Relaxed point defects in Al2TeSi (I-42d)

Each is one defect in a periodic cell, named by the atoms that it adds and removes. Nearby atoms may have rearranged, and its site needn't be the most stable one. Unless it was free, the lattice is the bulk crystal's, which may come from another functional.

One Te vacancy (Al24Si12Te11, charge +2), relaxed in r2SCAN:
47
Lattice="2.9789 -8.9366 -5.9569 2.9789 8.9366 -5.9569 8.9366 -2.9789 5.9569" pbc="T T T"
Te 5.951 -2.983 -8.914
Si 8.956 -0.051 -8.911
Te 5.949 2.989 -8.924
Al 4.437 -4.722 -7.413
Al 7.435 -1.217 -7.417
Al 4.495 1.206 -7.425
Si 5.967 -5.957 -5.995
Te 2.98 -2.967 -5.96
Te 8.923 -2.993 -5.957
Te 2.993 2.958 -5.956
Si 5.975 0.01 -5.94
Si 11.9 0.002 -5.924
Si 5.943 5.963 -5.911
Al 7.162 -4.466 -4.462
Al 4.754 -1.483 -4.474
Al 10.651 -1.511 -4.489
Al 7.192 1.497 -4.456
Al 4.713 4.445 -4.462
Al 4.987 -7.223 -4.227
Al 12.889 -4.698 -4.247
Te 8.939 -5.961 -2.991
Si 5.938 -2.983 -2.982
Si 11.919 -2.929 -2.978
Te 2.984 0.012 -2.986
Te 8.946 -0.006 -2.986
Si 5.958 2.981 -2.985
Si 11.866 2.971 -3.007
Al 10.197 -9.908 -1.738
Al 1.71 -1.994 -1.732
Al 7.441 -7.69 -1.477
Al 4.468 -4.182 -1.469
Al 10.43 -4.203 -1.504
Al 7.449 -1.764 -1.521
Al 4.503 1.748 -1.485
Al 10.456 1.705 -1.48
Al 7.415 4.214 -1.491
Si 8.936 2.966 -0.06
Te 5.954 -5.948 0.006
Si 8.936 -2.975 -0.038
Te 5.976 -0.005 -0.016
Al 7.726 -4.448 1.448
Al 10.175 -7.421 1.467
Al 4.229 -1.458 1.452
Al 10.153 -1.514 1.454
Al 7.713 1.493 1.472
Si 8.985 0.007 2.945
Te 5.951 -2.983 2.959

One Te vacancy (Al24Si12Te11, charge -2), relaxed in r2SCAN:
47
Lattice="2.9789 -8.9366 -5.9569 2.9789 8.9366 -5.9569 8.9366 -2.9789 5.9569" pbc="T T T"
Si 8.906 -0.048 -8.902
Te 5.917 2.977 -8.908
Te 5.963 -2.985 -8.813
Al 4.476 -4.867 -7.425
Al 7.508 -1.299 -7.353
Al 4.448 1.273 -7.393
Si 5.697 -6.31 -5.853
Si 5.976 0.012 -5.946
Te 3.02 3.071 -5.932
Te 8.885 -3.1 -5.83
Al 4.188 -8.02 -4.475
Al 13.748 -3.911 -4.506
Al 4.734 -1.5 -4.496
Al 6.977 -4.704 -4.417
Al 10.754 -1.519 -4.448
Al 7.163 1.527 -4.443
Al 4.77 4.633 -4.409
Te 8.947 -6.008 -2.974
Si 5.911 -3.011 -2.981
Si 11.996 -2.98 -2.968
Te 2.972 0.007 -3.045
Te 8.972 0.049 -2.979
Si 5.965 3.047 -2.93
Al 7.549 -7.89 -1.513
Al 10.475 -4.212 -1.524
Al 4.26 -4.044 -1.5
Al 7.457 -1.758 -1.538
Al 0.95 -1.241 -1.505
Al 4.394 1.771 -1.494
Al 10.463 1.889 -1.49
Al 7.547 4.228 -1.448
Si 9.157 -9.194 -0.092
Te 5.897 -5.958 -0.085
Si 8.957 -2.978 -0.053
Si 2.68 -2.689 -0.098
Te 11.918 -6.015 -0.015
Te 6.042 0.078 -0.037
Si 9.231 3.299 0.096
Al 7.658 -4.496 1.388
Al 10.199 -1.454 1.424
Al 4.152 -1.437 1.43
Al 10.132 -7.536 1.467
Al 7.919 1.647 1.479
Si 8.933 -5.928 2.88
Te 5.932 -2.98 2.864
Si 8.941 -0.037 2.939
Al 7.889 -1.729 4.444

One Te vacancy (Al24Si12Te11, charge -1, atomic moments summing to 0.3 μB), relaxed in r2SCAN:
47
Lattice="2.9789 -8.9366 -5.9569 2.9789 8.9366 -5.9569 8.9366 -2.9789 5.9569" pbc="T T T"
Si 8.867 -0.029 -8.974
Te 5.905 2.957 -8.956
Te 5.966 -2.957 -8.883
Al 4.498 -4.816 -7.439
Al 7.493 -1.276 -7.4
Al 4.442 1.266 -7.415
Si 11.909 -0.062 -5.977
Si 5.971 0.01 -5.966
Si 5.721 -6.259 -5.875
Te 8.876 -3.079 -5.877
Te 3.005 3.036 -5.908
Al 4.195 -7.979 -4.606
Al 13.685 -3.935 -4.603
Al 4.744 -1.506 -4.506
Al 7.008 -4.668 -4.447
Al 10.679 -1.513 -4.435
Al 7.149 1.502 -4.438
Al 4.762 4.54 -4.374
Te 8.941 -5.989 -2.985
Si 5.933 -3.008 -3
Si 11.996 -2.966 -3.015
Te 2.988 -0.014 -3.007
Te 8.946 0.038 -2.954
Si 5.968 3 -2.904
Al 10.491 -4.209 -1.553
Al 10.494 -10.216 -1.495
Al 7.414 -7.77 -1.547
Al 4.376 -4.164 -1.527
Al 7.45 -1.768 -1.523
Al 1.41 -1.687 -1.514
Al 4.418 1.755 -1.453
Al 10.44 1.844 -1.453
Al 7.522 4.214 -1.437
Si 8.978 -2.984 -0.064
Te 11.916 -6.002 -0.02
Te 5.918 -5.947 -0.03
Si 2.915 -2.898 0.007
Te 6.048 0.054 -0.005
Si 9.191 3.27 0.09
Al 7.708 -4.452 1.428
Al 10.134 -7.477 1.484
Al 10.172 -1.49 1.459
Al 4.224 -1.439 1.474
Al 7.888 1.65 1.483
Si 8.914 -5.938 2.932
Te 5.965 -2.961 2.941
Si 8.951 -0.004 2.947

One Si vacancy (Al24Si11Te12, charge -4), loosely relaxed in r2SCAN:
47
Lattice="2.9789 -8.9366 -5.9569 2.9789 8.9366 -5.9569 8.9366 -2.9789 5.9569" pbc="T T T"
Te 6.001 -2.994 -8.925
Si 8.786 -0.012 -8.799
Al 4.459 -4.711 -7.473
Al 7.112 -0.701 -6.967
Al 4.831 0.691 -6.971
Si 5.969 -5.945 -5.974
Te 9.033 -3.007 -5.951
Te 3.006 2.899 -5.957
Te 3.031 -2.958 -5.943
Te 14.856 -2.959 -5.91
Si 11.874 0.009 -5.912
Al 5.303 -1.13 -4.977
Al 6.661 1.156 -4.978
Al 7.212 -4.404 -4.512
Al 4.703 4.424 -4.48
Al 4.739 -7.375 -4.399
Al 13.12 -4.535 -4.393
Al 10.773 -1.54 -4.337
Si 5.963 -2.807 -3.152
Si 5.996 2.83 -3.135
Te 8.931 -5.965 -2.974
Te 2.962 -5.9 -2.973
Te 2.948 -0.021 -2.981
Te 8.973 0.011 -2.982
Si 11.894 2.978 -2.978
Te 8.905 5.944 -2.98
Si 12.087 -2.971 -2.832
Al 4.497 -4.076 -1.632
Al 7.494 -1.759 -1.56
Al 4.435 1.769 -1.568
Al 10.382 -10.143 -1.459
Al 7.385 -7.698 -1.457
Al 10.491 -4.213 -1.468
Al 1.46 -1.703 -1.492
Al 10.46 1.669 -1.464
Al 7.402 4.087 -1.541
Te 5.907 -5.899 -0.055
Si 2.96 -2.975 -0.023
Si 8.944 -2.979 -0.009
Te 5.907 -0.021 0.012
Si 8.95 2.949 -0.018
Al 7.695 -4.494 1.44
Al 10.203 -7.414 1.468
Al 10.169 -1.495 1.516
Al 7.694 1.475 1.474
Al 4.072 -1.469 1.566
Si 8.9 -0.011 2.984

One Si vacancy (Al24Si11Te12, charge +2), relaxed in r2SCAN:
47
Lattice="2.9789 -8.9366 -5.9569 2.9789 8.9366 -5.9569 8.9366 -2.9789 5.9569" pbc="T T T"
Te 5.981 -2.962 -8.89
Te 5.977 2.984 -8.9
Al 4.456 1.266 -7.472
Al 4.475 -4.747 -7.449
Al 7.505 -1.254 -7.437
Si 5.959 -5.949 -5.958
Te 3.036 -2.942 -5.966
Te 2.981 2.946 -5.956
Te 8.867 2.97 -5.987
Te 8.964 -2.976 -5.93
Al 4.726 -7.422 -4.475
Al 7.206 -4.486 -4.479
Al 13.181 -4.495 -4.496
Al 7.121 1.42 -4.532
Al 4.748 4.466 -4.498
Al 4.738 -1.467 -4.442
Al 10.774 -1.467 -4.443
Te 8.939 -5.957 -2.967
Si 11.958 -3.049 -2.958
Si 6.026 -2.947 -3.008
Te 2.99 0.014 -3.015
Te 8.909 -0.034 -3.034
Si 5.897 2.916 -3.019
Te 8.92 5.964 -2.969
Si 5.939 -8.865 -2.94
Al 7.476 4.136 -1.568
Al 10.443 -10.151 -1.492
Al 7.461 -7.685 -1.456
Al 10.409 -4.205 -1.478
Al 4.452 -4.124 -1.515
Al 1.47 -1.759 -1.496
Al 7.442 -1.724 -1.46
Al 4.447 1.729 -1.465
Al 10.404 1.768 -1.545
Si 8.97 -8.914 -0.003
Si 8.911 -2.993 -0.007
Si 2.963 -2.949 -0.002
Te 0.014 0.01 -0.008
Te 5.92 -0.007 0.041
Si 8.929 2.952 0.004
Al 10.156 -7.424 1.503
Al 7.678 -4.463 1.491
Al 4.15 -1.502 1.544
Al 10.124 -1.504 1.485
Al 7.701 1.475 1.497
Si 8.924 -5.943 2.962
Si 8.944 0.003 2.972

One Si vacancy (Al24Si11Te12, charge -2), loosely relaxed in r2SCAN:
47
Lattice="2.9789 -8.9366 -5.9569 2.9789 8.9366 -5.9569 8.9366 -2.9789 5.9569" pbc="T T T"
Te 5.941 0.017 -11.867
Te 6.024 -2.981 -8.93
Si 8.917 0.057 -8.892
Te 5.972 2.944 -8.872
Al 4.468 -4.682 -7.499
Al 7.241 -0.473 -7.153
Al 4.709 0.344 -7.078
Si 5.972 -5.893 -6.003
Te 8.917 -2.855 -6.016
Te 3.076 2.804 -5.973
Si 5.945 5.937 -5.956
Te 2.99 -2.97 -5.93
Si 11.906 0.021 -5.931
Al 4.789 -1.013 -4.672
Al 7.093 1.059 -4.7
Al 7.162 -4.322 -4.553
Al 4.726 4.382 -4.485
Al 4.774 -7.351 -4.446
Al 13.145 -4.566 -4.431
Al 10.757 -1.528 -4.414
Si 5.91 -2.751 -3.151
Si 6.018 2.793 -3.13
Te 8.896 -5.896 -3.028
Si 11.924 2.952 -2.971
Te 8.934 5.936 -2.977
Si 11.988 -3.047 -2.921
Te 2.886 0.029 -2.918
Te 9 -0.03 -2.94
Al 4.461 -4.083 -1.632
Al 7.417 4.107 -1.573
Al 10.412 -10.15 -1.465
Al 7.458 -7.65 -1.488
Al 10.426 -4.233 -1.485
Al 7.431 -1.758 -1.514
Al 10.495 1.679 -1.454
Al 4.468 1.784 -1.525
Al 1.446 -1.754 -1.444
Te 5.939 -5.901 -0.064
Si 8.92 -2.987 -0.008
Te 5.903 -0.014 0.029
Si 8.939 2.941 -0.026
Al 10.22 -7.481 1.527
Al 7.712 -4.509 1.466
Al 10.133 -1.459 1.48
Al 7.676 1.5 1.483
Al 4.124 -1.509 1.551
Si 8.897 0.02 2.977

One Si vacancy (Al24Si11Te12, charge -3, atomic moments summing to 0.4 μB), loosely relaxed in r2SCAN:
47
Lattice="2.9789 -8.9366 -5.9569 2.9789 8.9366 -5.9569 8.9366 -2.9789 5.9569" pbc="T T T"
Te 6.007 -2.973 -8.905
Te 5.954 2.985 -8.892
Si 8.834 0.001 -8.837
Al 4.46 -4.707 -7.476
Al 7.145 -0.675 -7.072
Al 4.774 0.554 -6.997
Si 5.969 -5.934 -5.981
Te 8.977 -2.941 -5.976
Te 3.037 2.872 -5.959
Te 3.013 -2.972 -5.939
Te 14.868 -2.962 -5.915
Si 11.891 0.013 -5.921
Al 5.094 -1.038 -4.849
Al 6.854 1.102 -4.819
Al 7.195 -4.383 -4.53
Al 4.714 4.423 -4.477
Al 4.75 -7.374 -4.413
Al 13.131 -4.535 -4.407
Al 10.763 -1.523 -4.366
Si 5.954 -2.783 -3.162
Si 5.999 2.832 -3.123
Te 8.915 -5.947 -2.993
Te 2.946 -0.01 -2.968
Te 8.966 0.017 -2.979
Si 11.91 2.971 -2.98
Te 8.918 5.94 -2.982
Si 12.044 -2.995 -2.864
Al 4.477 -4.072 -1.644
Al 4.447 1.771 -1.551
Al 7.405 4.109 -1.551
Al 10.398 -10.148 -1.465
Al 7.408 -7.69 -1.47
Al 10.465 -4.229 -1.477
Al 7.473 -1.752 -1.546
Al 1.462 -1.719 -1.481
Al 10.471 1.689 -1.464
Te 5.908 -5.904 -0.07
Si 2.965 -2.981 -0.018
Si 8.936 -2.984 -0.015
Te 5.91 -0.017 0.013
Si 8.941 2.956 -0.016
Al 7.698 -4.501 1.444
Al 10.212 -7.447 1.496
Al 10.163 -1.49 1.501
Al 7.69 1.482 1.477
Al 4.099 -1.486 1.554
Si 8.906 -0.004 2.977

One Si vacancy (Al24Si11Te12, charge +1, atomic moments summing to 0.3 μB), loosely relaxed in r2SCAN:
47
Lattice="2.9789 -8.9366 -5.9569 2.9789 8.9366 -5.9569 8.9366 -2.9789 5.9569" pbc="T T T"
Te 5.953 -2.982 -8.975
Al 7.256 -1.053 -7.556
Al 4.663 1.057 -7.598
Al 4.469 -4.685 -7.43
Te 8.881 -2.863 -6.006
Te 3.062 2.812 -6.013
Si 5.93 5.954 -5.966
Si 5.972 -5.88 -5.947
Te 3.162 -2.817 -5.902
Te 8.762 2.854 -5.915
Al 4.749 -7.384 -4.503
Al 13.139 -4.517 -4.536
Al 7.23 -4.414 -4.469
Al 10.754 -1.446 -4.495
Al 4.729 4.409 -4.528
Al 6.875 1.139 -4.38
Al 5.012 -1.195 -4.329
Si 5.939 -8.857 -2.982
Te 3.007 -5.935 -3.001
Te 8.945 -5.931 -2.959
Si 11.923 -3.047 -3.024
Te 8.925 -0.074 -2.981
Si 5.887 2.92 -2.997
Si 11.904 2.967 -2.985
Te 8.914 5.96 -2.977
Si 6.022 -2.953 -2.949
Te 2.994 0.024 -2.942
Al 7.437 4.166 -1.558
Al 10.446 -10.138 -1.512
Al 7.424 -7.665 -1.461
Al 4.466 -4.181 -1.485
Al 10.451 -4.2 -1.451
Al 1.465 -1.762 -1.493
Al 10.436 1.703 -1.528
Al 7.474 -1.773 -1.409
Al 4.435 1.766 -1.43
Si 8.985 -8.867 -0.029
Te 0.007 0.021 -0.015
Si 8.913 2.927 -0.039
Si 8.926 -3.04 0.053
Te 5.919 -0.011 0.056
Al 10.208 -7.366 1.461
Al 7.634 -4.534 1.493
Al 4.135 -1.517 1.527
Al 10.158 -1.513 1.509
Al 7.697 1.483 1.505
Si 8.967 0.026 2.976

One Si vacancy (Al24Si11Te12, charge -1, atomic moments summing to 0.3 μB), loosely relaxed in r2SCAN:
47
Lattice="2.9789 -8.9366 -5.9569 2.9789 8.9366 -5.9569 8.9366 -2.9789 5.9569" pbc="T T T"
Te 5.946 0.022 -11.864
Te 6.041 -2.949 -8.879
Si 8.908 0.076 -8.882
Te 5.971 2.916 -8.829
Al 4.485 -4.708 -7.515
Al 7.371 -0.528 -7.041
Al 4.595 0.432 -6.945
Si 5.981 -5.917 -6.016
Te 8.936 -2.869 -5.995
Te 3.068 2.819 -5.959
Si 5.943 5.952 -5.956
Si 11.903 0.009 -5.924
Al 7.271 1.223 -4.778
Al 4.593 -1.181 -4.714
Al 7.153 -4.342 -4.564
Al 4.74 4.402 -4.479
Al 4.761 -7.348 -4.445
Al 13.177 -4.567 -4.426
Al 10.785 -1.544 -4.398
Si 5.898 -2.747 -3.185
Si 6.016 2.774 -3.155
Te 8.891 -5.897 -3.038
Te 8.995 -0.033 -2.977
Si 11.922 2.963 -2.974
Te 8.936 5.947 -2.98
Si 12.022 -3.069 -2.894
Te 2.867 0.022 -2.946
Al 4.437 -4.06 -1.65
Al 7.448 4.092 -1.601
Al 10.416 -10.148 -1.459
Al 7.471 -7.647 -1.483
Al 10.413 -4.24 -1.495
Al 7.406 -1.743 -1.536
Al 4.475 1.749 -1.541
Al 10.478 1.696 -1.479
Al 1.435 -1.752 -1.436
Te 5.987 -5.836 -0.092
Te 11.87 -6.019 -0.003
Si 8.915 -2.968 -0.04
Te 5.899 -0.02 0.028
Si 8.944 2.942 -0.016
Al 7.736 -4.467 1.475
Al 10.11 -1.454 1.467
Al 7.672 1.498 1.478
Al 10.194 -7.516 1.564
Al 4.118 -1.503 1.56
Si 8.891 0.021 2.971

One Al vacancy (Al23Si12Te12, charge -3), loosely relaxed in r2SCAN:
47
Lattice="2.9789 -8.9366 -5.9569 2.9789 8.9366 -5.9569 8.9366 -2.9789 5.9569" pbc="T T T"
Te 5.973 -2.929 -8.917
Al 7.61 -1.056 -7.578
Al 4.527 1.292 -7.499
Al 4.651 -4.888 -7.342
Te 3.016 -3.022 -5.955
Si 5.998 -0.001 -6.016
Te 3.027 -8.884 -5.899
Te 8.936 -2.997 -5.948
Te 2.972 2.977 -5.935
Si 5.816 -6.251 -5.711
Al 7.107 -4.574 -4.554
Al 13.188 -4.432 -4.54
Al 4.77 -1.489 -4.498
Al 10.731 -1.523 -4.495
Al 7.155 1.508 -4.488
Al 4.739 4.534 -4.447
Si 5.818 -8.623 -3.22
Te 2.996 -5.955 -3.027
Te 8.946 -5.98 -2.958
Si 5.966 -3.019 -3.008
Si 11.953 -2.988 -2.98
Te 3.007 0.001 -2.964
Te 8.942 -0.009 -2.999
Si 5.94 2.985 -2.974
Al 7.385 -7.875 -1.562
Al 4.385 -4.196 -1.53
Al 10.464 -4.234 -1.496
Al 7.438 -1.78 -1.498
Al 10.425 1.772 -1.487
Al 7.447 4.202 -1.479
Al 10.477 -10.218 -1.433
Al 1.412 -1.711 -1.443
Al 4.405 1.9 -1.397
Si 8.952 -8.928 -0.005
Te 5.95 -5.965 -0.037
Si 8.952 -2.997 -0.013
Si 2.98 -2.918 0.006
Te 5.973 -0.015 0.001
Si 8.927 2.961 0.017
Al 7.672 -4.459 1.479
Al 10.151 -1.509 1.52
Al 7.735 1.461 1.526
Al 10.165 -7.469 1.553
Al 4.091 -1.377 1.57
Si 8.916 -5.93 2.963
Te 5.928 -2.955 2.961
Si 8.983 -0.004 3.036

One Al vacancy (Al23Si12Te12, charge -2, atomic moments summing to 0.4 μB), loosely relaxed in r2SCAN:
47
Lattice="2.9789 -8.9366 -5.9569 2.9789 8.9366 -5.9569 8.9366 -2.9789 5.9569" pbc="T T T"
Te 5.977 0.007 -11.862
Te 5.949 -2.994 -8.873
Al 7.486 -0.998 -7.67
Al 4.475 1.318 -7.493
Al 4.586 -4.995 -7.21
Te 8.885 -2.924 -6.03
Si 5.962 0.036 -6.025
Te 3.022 -3.041 -5.925
Si 5.925 -6.35 -5.601
Al 7.145 -4.549 -4.508
Al 13.17 -4.447 -4.508
Al 4.787 -1.49 -4.502
Al 10.686 -1.509 -4.506
Al 7.144 1.51 -4.483
Al 4.719 4.518 -4.443
Si 5.95 -8.614 -3.278
Te 2.955 -5.941 -3.013
Te 9.003 -5.936 -2.961
Si 5.972 -3.007 -2.999
Si 11.935 -2.967 -2.995
Te 3.016 -0.021 -2.973
Te 8.931 0.005 -3.001
Si 5.918 2.984 -2.964
Si 11.876 3.005 -2.99
Te 8.89 5.985 -2.992
Al 7.434 -7.721 -1.561
Al 4.382 -4.197 -1.547
Al 10.503 -4.218 -1.474
Al 7.49 -1.802 -1.516
Al 1.406 -1.721 -1.457
Al 10.403 1.783 -1.486
Al 7.415 4.219 -1.482
Al 10.453 -10.229 -1.435
Al 4.452 1.796 -1.389
Si 8.92 -8.933 -0.028
Te 5.932 -5.939 -0.023
Si 8.98 -3.002 0
Si 2.954 -2.949 -0.015
Te 6.062 -0.027 -0.008
Te 11.89 0.019 0.017
Si 8.913 2.99 0.011
Al 4.162 -1.395 1.436
Al 10.131 -7.471 1.541
Al 7.679 -4.452 1.475
Al 10.174 -1.513 1.527
Al 7.785 1.476 1.547
Si 8.991 -0.034 3.057

One interstitial Te atom (Al24Si12Te13, charge -2), relaxed in r2SCAN:
49
Lattice="2.9789 -8.9366 -5.9569 2.9789 8.9366 -5.9569 8.9366 -2.9789 5.9569" pbc="T T T"
Si 8.958 -0.088 -8.967
Te 5.953 2.904 -8.96
Al 4.705 0.911 -7.494
Te 5.625 -2.579 -7.402
Al 4.341 -4.865 -7.348
Al 7.722 -1.087 -7.16
Si 5.894 -6.11 -5.947
Si 11.873 -0.079 -5.949
Te 9.028 -2.967 -5.799
Si 6.207 0.193 -5.763
Al 4.984 -1.722 -4.881
Al 4.733 4.302 -4.854
Al 12.876 -4.398 -4.797
Al 7.153 -4.545 -4.551
Te 2.396 5.376 -4.559
Al 4.694 -7.556 -4.448
Al 10.749 -1.499 -4.32
Al 7.24 1.716 -4.262
Si 6.019 -3.011 -3.088
Te 3.011 -0.079 -3.088
Te 8.895 -6.019 -2.967
Si 11.986 -3.103 -2.969
Si 5.708 3.105 -3.023
Te 8.991 0.086 -2.892
Si 11.812 2.95 -2.89
Al 10.418 -10.125 -1.566
Al 4.527 -4.213 -1.62
Al 1.513 -1.76 -1.579
Al 7.471 -1.764 -1.571
Al 4.364 1.691 -1.558
Al 7.173 4.342 -1.639
Al 7.415 -7.77 -1.48
Al 10.424 -4.285 -1.475
Al 10.467 1.872 -1.153
Te 12.038 -0.38 -0.265
Si 3.04 -3.015 -0.15
Si 8.558 3.061 -0.234
Te 5.932 -0.026 -0.08
Te 5.979 -5.932 -0.006
Si 8.935 -2.989 -0.04
Te 11.651 -6.109 0.142
Al 4.2 -1.544 1.405
Al 10.227 -1.529 1.437
Al 7.668 1.539 1.421
Al 7.749 -4.481 1.478
Al 9.978 -7.536 1.606
Te 5.926 -2.985 2.92
Si 8.924 0.01 2.862
Te 8.898 -2.968 5.854

One interstitial Te atom (Al24Si12Te13, charge -1, atomic moments summing to 0.4 μB), loosely relaxed in r2SCAN:
49
Lattice="2.9789 -8.9366 -5.9569 2.9789 8.9366 -5.9569 8.9366 -2.9789 5.9569" pbc="T T T"
Te 5.96 2.914 -8.961
Te 5.6 -2.418 -7.542
Al 4.653 0.959 -7.536
Al 4.373 -4.805 -7.367
Al 7.775 -1.093 -7.189
Si 5.915 -6.063 -5.968
Si 11.884 -0.065 -5.959
Te 9.05 -3.013 -5.861
Si 6.134 0.105 -5.826
Al 12.911 -4.409 -4.789
Al 4.757 4.322 -4.827
Al 4.8 -1.597 -4.655
Al 4.706 -7.52 -4.471
Al 7.176 -4.531 -4.547
Al 10.727 -1.496 -4.371
Al 7.212 1.623 -4.301
Te 2.418 5.354 -4.339
Si 6.009 -3.009 -3.083
Te 2.987 -0.065 -3.061
Si 6.002 -8.982 -3.029
Te 8.907 -5.99 -2.976
Si 11.956 -3.082 -3.005
Si 5.743 3.063 -3.044
Te 8.962 0.044 -2.928
Si 11.823 2.936 -2.903
Al 7.254 4.256 -1.662
Al 4.535 -4.226 -1.601
Al 1.501 -1.789 -1.559
Al 7.454 -1.775 -1.552
Al 10.412 -10.155 -1.546
Al 7.441 -7.753 -1.496
Al 10.424 -4.252 -1.484
Al 4.39 1.706 -1.547
Al 10.447 1.776 -1.253
Te 12 -0.324 -0.243
Si 8.637 3.001 -0.199
Si 3.051 -3.011 -0.141
Te 5.933 -0.024 -0.072
Te 5.963 -5.969 -0.01
Si 8.921 -3 -0.031
Te 11.689 -6.071 0.139
Al 4.206 -1.541 1.418
Al 10.182 -1.518 1.445
Al 7.665 1.507 1.444
Al 7.729 -4.501 1.478
Al 10.008 -7.531 1.592
Te 5.934 -2.996 2.922
Si 8.913 0.001 2.911
Te 8.92 -2.989 5.868

One interstitial Si atom (Al24Si13Te12, charge +2), relaxed in r2SCAN:
49
Lattice="2.9789 -8.9366 -5.9569 2.9789 8.9366 -5.9569 8.9366 -2.9789 5.9569" pbc="T T T"
Te 5.959 -0.001 -11.897
Te 5.923 -2.94 -8.931
Si 8.931 0.019 -8.912
Al 4.497 -4.707 -7.45
Al 7.397 -1.159 -7.452
Al 4.486 1.243 -7.438
Si 6.01 -5.949 -5.98
Te 8.955 -2.955 -5.989
Si 5.941 0.033 -5.911
Te 2.991 2.987 -5.918
Te 8.925 2.984 -5.918
Si 5.953 5.935 -5.923
Al 4.757 -7.434 -4.452
Al 13.088 -4.439 -4.466
Al 4.726 -1.521 -4.502
Al 7.161 -4.441 -4.42
Al 10.741 -1.48 -4.447
Al 7.213 1.474 -4.413
Al 4.704 4.506 -4.397
Te 2.996 -5.949 -2.978
Si 5.908 -2.971 -2.968
Si 11.925 -2.965 -2.955
Te 2.892 -0.105 -3.043
Te 8.942 -0.032 -2.971
Te 8.914 -5.963 -2.924
Si 5.979 2.994 -2.895
Si 11.886 2.97 -2.944
Al 7.643 4.384 -1.659
Al 4.302 1.619 -1.637
Al 4.458 -4.216 -1.464
Al 10.459 -4.196 -1.479
Al 7.466 -1.802 -1.53
Al 10.397 1.722 -1.483
Al 10.47 -10.117 -1.437
Al 7.415 -7.729 -1.434
Al 1.442 -1.808 -1.428
Si 6.022 2.98 -0.207
Si 8.944 -8.923 0.014
Te 11.908 -5.995 0.002
Si 8.941 -2.995 -0.029
Te 5.945 -0.015 -0.035
Si 8.862 2.969 -0.015
Al 10.146 -7.453 1.532
Al 7.763 -4.492 1.464
Al 4.141 -1.466 1.5
Al 10.144 -1.503 1.45
Al 7.728 1.448 1.572
Te 6.069 -2.861 2.886
Si 8.997 -0.035 3.003

One interstitial Si atom (Al24Si13Te12, charge -2), loosely relaxed in r2SCAN:
49
Lattice="2.9789 -8.9366 -5.9569 2.9789 8.9366 -5.9569 8.9366 -2.9789 5.9569" pbc="T T T"
Te 5.955 -2.904 -8.98
Te 5.984 3 -8.86
Al 4.528 -4.717 -7.484
Al 7.493 -1.19 -7.503
Al 4.443 1.243 -7.412
Si 11.69 -0.031 -6.077
Te 3.025 -3.021 -5.956
Si 6.02 0.02 -5.998
Si 5.949 -5.969 -5.949
Te 8.912 -2.973 -5.932
Te 2.983 2.992 -5.878
Si 6.036 5.94 -5.893
Si 14.367 -2.326 -5.357
Al 4.593 -7.489 -4.567
Al 7.183 -4.497 -4.451
Al 4.856 -1.501 -4.517
Al 7.199 1.51 -4.457
Al 13.098 -4.208 -4.439
Al 10.668 -1.466 -4.398
Al 4.739 4.49 -4.438
Si 5.925 -8.851 -3.051
Si 5.993 -2.989 -2.951
Te 3.139 -0.036 -3.042
Si 5.969 2.995 -2.959
Te 8.808 6.03 -2.978
Te 8.954 -5.953 -2.938
Te 8.935 0.044 -2.9
Si 11.776 -2.967 -2.823
Al 1.93 -2.181 -1.867
Al 7.313 -7.619 -1.5
Al 4.496 1.774 -1.463
Al 7.456 4.228 -1.465
Al 4.516 -4.19 -1.404
Al 7.473 -1.759 -1.436
Al 10.553 1.895 -1.444
Al 10.387 -10.131 -1.349
Al 10.349 -4.203 -1.332
Te 5.996 0.03 0.029
Si 8.997 3.08 0.048
Te 5.997 -5.898 0.073
Si 8.892 -2.977 0.145
Al 10.211 -7.73 1.28
Al 4.177 -1.408 1.485
Al 7.802 1.526 1.511
Al 10.149 -1.514 1.614
Al 7.82 -4.41 1.788
Si 9.112 -6.266 2.773
Si 8.911 -0.001 3.053
Te 8.776 -3.832 4.575

One interstitial Si atom (Al24Si13Te12, charge -4), loosely relaxed in r2SCAN:
49
Lattice="2.9789 -8.9366 -5.9569 2.9789 8.9366 -5.9569 8.9366 -2.9789 5.9569" pbc="T T T"
Te 5.915 -0.118 -11.814
Te 6.141 -2.783 -8.568
Al 4.801 0.782 -7.687
Al 4.55 -4.681 -7.485
Al 7.616 -1.128 -7.207
Si 6.009 -5.972 -5.975
Te 2.983 -2.975 -5.877
Si 5.824 5.892 -5.935
Te 8.976 -2.936 -5.808
Si 6.103 0.018 -5.812
Si 11.854 -0.004 -5.804
Al 4.224 4.331 -4.782
Al 12.914 -5.053 -4.553
Al 4.808 -7.508 -4.531
Al 7.184 -4.504 -4.4
Al 4.747 -1.45 -4.411
Al 7.183 1.609 -4.366
Al 10.775 -1.545 -4.262
Si 5.677 3.101 -3.226
Si 12.044 -3.287 -3.088
Te 3.086 -6.037 -3.041
Te 2.944 0.094 -3.044
Si 6.013 -8.917 -2.934
Te 8.996 -5.932 -2.913
Si 5.93 -2.996 -2.934
Te 8.916 0.031 -2.897
Si 11.87 2.989 -2.904
Al 7.044 4.369 -1.737
Al 7.504 -7.685 -1.451
Al 1.498 -1.696 -1.509
Al 4.506 1.774 -1.548
Al 4.41 -4.197 -1.448
Al 10.462 -4.112 -1.41
Al 7.41 -1.74 -1.443
Al 10.378 -10.197 -1.27
Al 10.359 1.849 -1.295
Te 12.165 -0.494 -0.643
Si 8.5 3.136 -0.392
Te 5.996 -5.906 0.05
Te 5.93 0.013 0.015
Si 8.982 -2.821 0.072
Si 10.712 1.47 1.129
Al 10.176 -1.031 1.344
Al 8.104 1.552 1.446
Al 7.792 -4.381 1.539
Al 4.138 -1.512 1.462
Al 10.147 -7.444 1.601
Te 5.92 -2.927 2.994
Si 8.855 -0.053 3.168
